Relaxed structures: amorphous Co56P24Ni20

A learned potential made each cell by melting and quenching, and DFT then relaxed it at 0 K.

A cell of the glass, with its volume free (56 Co, 20 Ni and 24 P atoms), relaxed in r2SCAN:
100
Lattice="10.2971 0 0 0 10.2971 0 0 0 10.2971" pbc="T T T"
P 9.497 3.758 0.004
Ni 3.301 8.347 0.255
Ni 7.833 5.046 0.476
Co 3.992 5.857 0.465
Ni 10.082 8.433 0.632
Co 4.228 2.875 0.748
Co 8.511 1.209 0.762
Co 2.163 1.745 0.763
Ni 7.613 9.253 0.763
Co 5.842 0.69 0.924
Co 6.388 7.026 0.94
P 0.299 0.362 1.059
Co 6.778 2.825 1.23
Co 1.639 6.782 1.201
P 8.59 7.017 1.235
P 5.193 8.825 1.366
Ni 0.173 2.592 1.613
Co 2.297 4.227 1.796
Co 10.209 5.055 1.793
Co 3.651 0.273 1.875
Co 5.601 4.783 1.999
Ni 1.564 9.12 2.067
P 3.662 5.998 2.563
P 2.961 2.387 2.828
Ni 8.601 3.53 2.802
Ni 9.47 9.887 2.786
Co 7.503 1.194 2.857
Co 5.172 2.152 2.862
Co 9.993 7.298 2.965
Co 7.608 8.299 2.971
Co 3.648 8.421 2.963
Co 7.673 5.856 3.096
Ni 5.556 6.959 3.22
Co 1.369 0.995 3.296
Co 5.792 9.82 3.266
Co 1.614 5.807 3.411
P 9.563 1.684 3.52
Co 0.87 3.494 3.774
Co 6.526 3.789 3.882
Co 3.666 4.243 3.92
P 9.674 5.177 4.026
P 1.717 7.983 3.97
Co 3.878 0.641 4.297
P 6.255 1.271 4.72
P 8.957 8.045 4.715
Co 3.478 6.679 4.762
P 4.923 8.296 4.786
Ni 8.133 2.405 5.075
Co 5.691 5.456 5.131
Co 0.426 9.356 5.09
Ni 8.17 10.123 5.111
Co 6.954 7.598 5.297
P 2.045 0.609 5.399
Ni 4.9 2.817 5.369
P 2.007 4.98 5.391
Co 0.464 6.629 5.367
Ni 0.142 1.581 5.493
Co 7.999 5.114 5.554
Co 3.005 8.963 5.705
Co 5.607 9.915 5.903
Ni 2.257 2.9 6.069
Ni 10.272 4.191 6.186
Co 3.893 5.004 6.466
Co 3.665 0.92 6.881
Co 9.005 7.36 6.87
Co 4.958 7.477 6.899
Co 6.56 1.691 6.974
P 8.145 3.333 7.012
Ni 2.428 6.93 6.969
P 9.539 9.46 6.99
P 7.014 6.552 7.186
P 4.129 3.007 7.315
Co 6.152 4.258 7.302
Co 1.14 0.217 7.464
Co 8.88 1.257 7.452
P 0.56 2.435 7.486
Co 7.361 9.239 7.475
P 0.362 6.097 7.63
P 5.318 -0.001 8.014
Ni 8.533 5.175 8.133
Co 3.174 9.073 8.147
Co 0.643 8.188 8.445
Ni 2.472 2.339 8.679
Co 0.592 4.192 8.713
P 3.934 7.008 8.773
Co 4.084 4.457 8.865
Co 5.322 2.194 9.022
Co 5.938 6.182 8.999
Co 7.14 0.563 9.235
Co 7.746 2.914 9.19
Co 2.025 6.168 9.248
Co 9.307 9.867 9.197
Co 7.973 7.628 9.282
Co 0.024 1.774 9.527
Co 5.644 8.706 9.464
Co 3.856 0.458 9.774
Ni 1.587 9.973 9.797
Ni 9.971 6.212 9.916
P 2.295 4.114 10.02
P 5.925 4.235 10.002

A cell of the glass, with its volume free (56 Co, 20 Ni and 24 P atoms), relaxed in r2SCAN:
100
Lattice="10.3051 0 0 0 10.3051 0 0 0 10.3051" pbc="T T T"
Ni 5.249 1.313 0.232
P 1.086 6.326 0.54
Co 0.377 8.408 0.529
Co 0.839 0.647 0.552
Ni 9.256 2.419 0.905
Co 6.766 3.246 0.917
P 5.164 7.48 0.89
Co 2.835 7.611 0.854
Co 3.022 2.356 1.034
Co 9.219 6.354 1.092
Co 7.827 8.297 1.148
P 4.625 3.775 1.323
Ni 0.464 4.435 1.363
Co 3.418 0.071 1.522
Co 7.52 0.671 1.596
P 8.527 4.348 1.594
Co 6.806 5.887 1.664
P 9.528 9.798 1.733
P 1.019 2.463 1.818
Co 5.587 9.461 1.879
Ni 4.152 5.849 1.971
Co 5.038 1.858 2.523
Co 1.488 9.554 2.583
Ni 1.541 6.256 2.764
Ni 9.949 7.868 2.846
Co 9.972 1.162 3.025
Ni 2.552 3.983 2.997
Co 7.863 2.659 3.055
Co 3.626 8.144 3.088
P 7.887 7.272 3.181
Co 2.375 1.49 3.303
Co 5.568 4.285 3.32
Co 8.11 9.433 3.418
Ni 9.311 5.344 3.49
P 6.458 0.454 3.643
Co 4.294 10.275 3.871
P 4.896 6.342 4.029
P 1.352 8.018 4.186
Ni 5.97 8.352 4.178
P 3.943 2.737 4.276
P 1.043 4.931 4.542
Co 9.811 3.071 4.645
Ni 6.102 2.37 4.742
Co 7.027 6.08 4.697
P 7.792 4.045 4.769
Co 10.024 9.598 4.842
Co 2.824 6.565 4.881
Co 8.237 0.971 5.037
P 0.779 1.355 4.957
Ni 2.141 9.971 4.982
Ni 9.307 7.317 5.173
Co 2.004 3.144 5.347
Co 3.972 4.653 5.348
Co 4.028 8.549 5.646
Co 5.855 0.119 5.851
Co 7.603 8.929 5.86
Ni 9.48 5.05 5.994
Co 6.188 4.3 6.324
Co 5.302 6.63 6.304
P 3.727 0.286 6.375
Co 1.328 8.051 6.399
Co 4.195 2.454 6.508
Co 9.921 0.802 6.717
Ni 8.304 2.86 6.682
Co 1.637 5.367 6.739
P 6.309 2.04 6.893
Co 1.941 1.274 7.148
Co 7.747 6.807 7.127
P 3.165 6.976 7.105
Co 9.509 8.77 7.191
Ni 0.378 3.245 7.267
P 10.127 6.589 7.372
P 2.516 3.427 7.635
Co 5.58 8.653 7.653
Co 7.71 0.55 7.769
Co 4.075 4.988 7.762
Co 3.087 9.161 7.91
P 6.276 5.481 8.133
Ni 5.055 0.722 8.174
P 7.67 8.704 8.327
Ni 0.784 9.906 8.494
P 9.03 3.66 8.595
Co 6.646 3.213 8.7
Ni 1.61 7.28 8.827
Ni 9.718 1.639 8.916
Co 0.207 5.192 9.121
Co 4.153 7.03 9.085
Ni 4.07 3.047 9.236
Co 9.153 7.344 9.258
Co 2.953 0.938 9.358
Co 1.38 2.896 9.607
Co 6.612 7.201 9.565
Co 7.893 5.131 9.736
Co 8.984 9.891 9.845
P 7.575 1.526 9.887
Co 4.418 9.267 9.931
Co 6.6 9.763 9.886
Co 2.775 5.077 9.987
Co 5.351 5.066 10.04
P 2.17 9.309 10.04

A cell of the glass, with its volume free (56 Co, 20 Ni and 24 P atoms), relaxed in r2SCAN:
100
Lattice="10.3071 0 0 0 10.3071 0 0 0 10.3071" pbc="T T T"
P 5.081 9.027 0.085
Co 1.946 5.974 0.31
Ni 3.203 3.418 0.477
Co 4.339 5.739 0.564
Co 7.259 2.695 0.8
Co 6.384 0.459 0.854
Co 8.138 9.163 0.904
Co 0.002 7.538 1.005
P 3.132 1.328 1.07
P 10.135 1.735 1.372
Co 0.959 3.824 1.445
Co 8.125 6.812 1.429
P 9.744 5.359 1.516
Ni 2.435 8.14 1.489
P 6.126 6.103 1.663
Ni 5.003 2.134 1.832
Co 4.187 9.829 1.903
Co 1.493 0.438 2.096
P 2.935 4.938 2.126
Co 6.273 8.374 2.138
Co 8.384 0.913 2.362
Ni 8.999 3.425 2.436
Ni 5.117 4.468 2.704
Co 1.23 6.171 2.728
P 0.654 8.706 2.668
Ni 4.165 6.904 2.844
P 6.907 2.464 2.939
Co 2.876 2.8 2.895
Ni 8.711 8.524 3.118
Co 6.077 0.357 3.282
Co 9.131 5.659 3.649
Co 6.709 6.452 3.758
P 4.786 8.77 3.827
Co 0.773 3.719 3.94
Co 3.756 0.755 3.963
P 1.4 1.596 4.041
Co 2.498 8.858 3.995
Co 0.159 10.178 4.225
Ni 3.067 5.077 4.29
P 8.246 10.289 4.312
Ni 5.241 2.639 4.413
Co 7.513 3.97 4.389
Co 9.221 2.083 4.509
Co 0.129 7.669 4.579
P 5.533 4.853 4.871
P 0.78 5.716 4.851
Co 6.705 8.851 4.953
P 8.318 7.365 5.069
Co 2.884 2.741 5.317
Co 4.724 6.851 5.331
Ni 6.897 1.075 5.68
Co 9.503 4.277 5.724
Co 2.339 7.071 5.665
Co 2.292 0.418 5.843
Ni 4.31 9.261 5.894
P 0.971 9.025 5.963
Co 0.619 2.271 6.244
Co 7.175 5.82 6.176
Ni 9.265 0.26 6.356
Co 1.695 4.563 6.393
P 8.306 2.568 6.491
Ni 4.107 4.563 6.479
Co 6.304 3.405 6.551
Ni 4.651 1.454 6.719
P 6.231 9.728 6.928
Co 9.674 6.286 6.971
Co 7.991 8.294 7.077
P 3.701 6.611 7.33
Ni 5.645 7.589 7.584
Ni 2.499 8.738 7.572
Ni 2.546 2.744 7.942
Co 0.177 3.911 7.948
Co 0.126 8.387 7.856
Co 0.904 0.464 7.979
P 3.04 0.62 7.97
Co 8.196 4.303 7.996
Co 1.535 6.36 8.117
Co 9.372 1.911 8.225
P 4.808 3.239 8.17
Co 5.862 5.23 8.312
P 7.642 6.471 8.297
Co 4.651 9.636 8.384
P 9.01 9.94 8.463
Co 6.926 2.236 8.782
Co 3.449 4.951 8.807
Co 6.941 9.604 9.109
Co 3.739 7.474 9.405
Ni 4.442 1.544 9.549
P 1.513 4.113 9.542
Co 8.741 7.876 9.463
Ni 9.875 5.687 9.57
P 1.467 7.976 9.666
Co 1.276 1.79 10.043
Co 2.722 9.894 9.991
Co 6.302 7.243 10.052
Co 8.534 0.967 10.184
Ni 9.402 3.335 10.17
Co 5.481 3.817 10.242
Co 0.188 9.735 10.192
Co 7.537 4.962 10.27

A cell of the glass, with its volume free (56 Co, 20 Ni and 24 P atoms), relaxed in r2SCAN:
100
Lattice="10.2598 0 0 0 10.2598 0 0 0 10.2598" pbc="T T T"
Ni 7.844 4.84 0.215
P 7.442 7.072 0.153
Co 7.02 9.361 0.172
P 8.917 0.272 0.262
Ni 3.733 4.806 0.446
Ni 5.162 7.851 0.437
Ni 0.501 1.871 0.606
Co 1.201 5.345 0.582
Ni 0.657 9.562 0.729
Co 4.903 0.052 0.801
P 9.738 4.006 0.866
P 6.84 3.03 1.14
Ni 9.425 6.738 1.179
Co 2.563 3.108 1.311
Co 2.644 0.763 1.407
Ni 5.868 4.941 1.467
Co 4.78 2.345 1.68
Co 2.007 7.532 1.667
Co 8.688 9.031 1.902
Co 7.074 0.883 2.043
P 3.704 8.809 1.98
P 2.468 5.46 2.39
Co 7.26 6.894 2.351
Co 9.044 2.346 2.54
Ni 4.359 6.703 2.504
Co 6.005 8.894 2.536
Co 0.759 3.7 2.6
P 0.887 1.297 2.726
Co 8.605 4.868 2.732
P 0.276 8.339 2.785
Co 4.437 0.381 3.115
Co 4.116 4.209 3.117
Co 0.471 6.198 3.151
Co 6.669 3.292 3.288
Co 2.009 9.594 3.388
P 6.031 5.478 3.536
Co 2.709 2.177 3.598
P 7.866 8.591 3.844
Co 9.749 0.073 3.945
P 4.89 2.29 4.04
P 7.863 1.393 4.092
Co 2.381 7.197 4.246
Co 4.299 8.573 4.296
Co 2.078 4.506 4.472
P 10.047 4.647 4.51
Co 6.398 10.131 4.606
Co 0.386 2.387 4.726
Co 8.756 6.609 4.743
Co 6.315 7.288 4.736
Ni 4.279 5.925 4.894
Co 8.424 3.31 5.01
Co 0.374 8.392 5.062
Co 3.987 0.688 5.546
Co 6.69 4.845 5.532
Co 6.306 2.236 5.634
P 2.572 9.125 5.571
P 2.257 2.161 5.734
Co 4.03 3.451 5.724
Co 0.811 6.157 5.83
Co 8.629 0.976 6.133
Ni 7.87 8.828 6.096
Ni 1.08 0.301 6.244
P 2.843 5.35 6.424
Ni 5.239 8.722 6.487
P 7.456 6.683 6.558
Co 9.139 4.917 6.71
P 6.378 0.343 6.814
P 9.567 2.72 6.905
Co 1.227 3.793 6.887
Co 2.943 7.428 6.863
Co 5.211 6.196 7.095
P 5.668 3.809 7.222
Co 9.539 7.349 7.166
P 9.647 9.532 7.213
Ni 3.211 9.834 7.634
Ni 4.959 1.809 7.702
Ni 2.46 1.891 7.818
Ni 7.546 2.61 7.871
Co 7.257 5.127 8.138
Ni 3.691 4.347 8.184
Co 1.208 5.833 8.189
Ni 1.145 8.78 8.313
Co 7.87 0.056 8.411
Co 6.858 7.757 8.402
Co 10.172 1.151 8.492
P 4.426 7.948 8.457
Ni 5.397 9.852 8.696
Co 9.742 3.792 8.853
Co 9.342 6.103 9.075
Co 1.771 3.583 9.378
Co 5.411 5.928 9.447
Co 2.985 6.62 9.431
P 1.987 0.565 9.458
Co 5.752 3.633 9.478
Co 9.16 8.464 9.526
Ni 3.779 1.975 9.796
Co 6.269 1.427 9.872
P 0.881 7.43 10.004
Co 3.031 8.993 10.058
Co 8.47 2.325 10.24
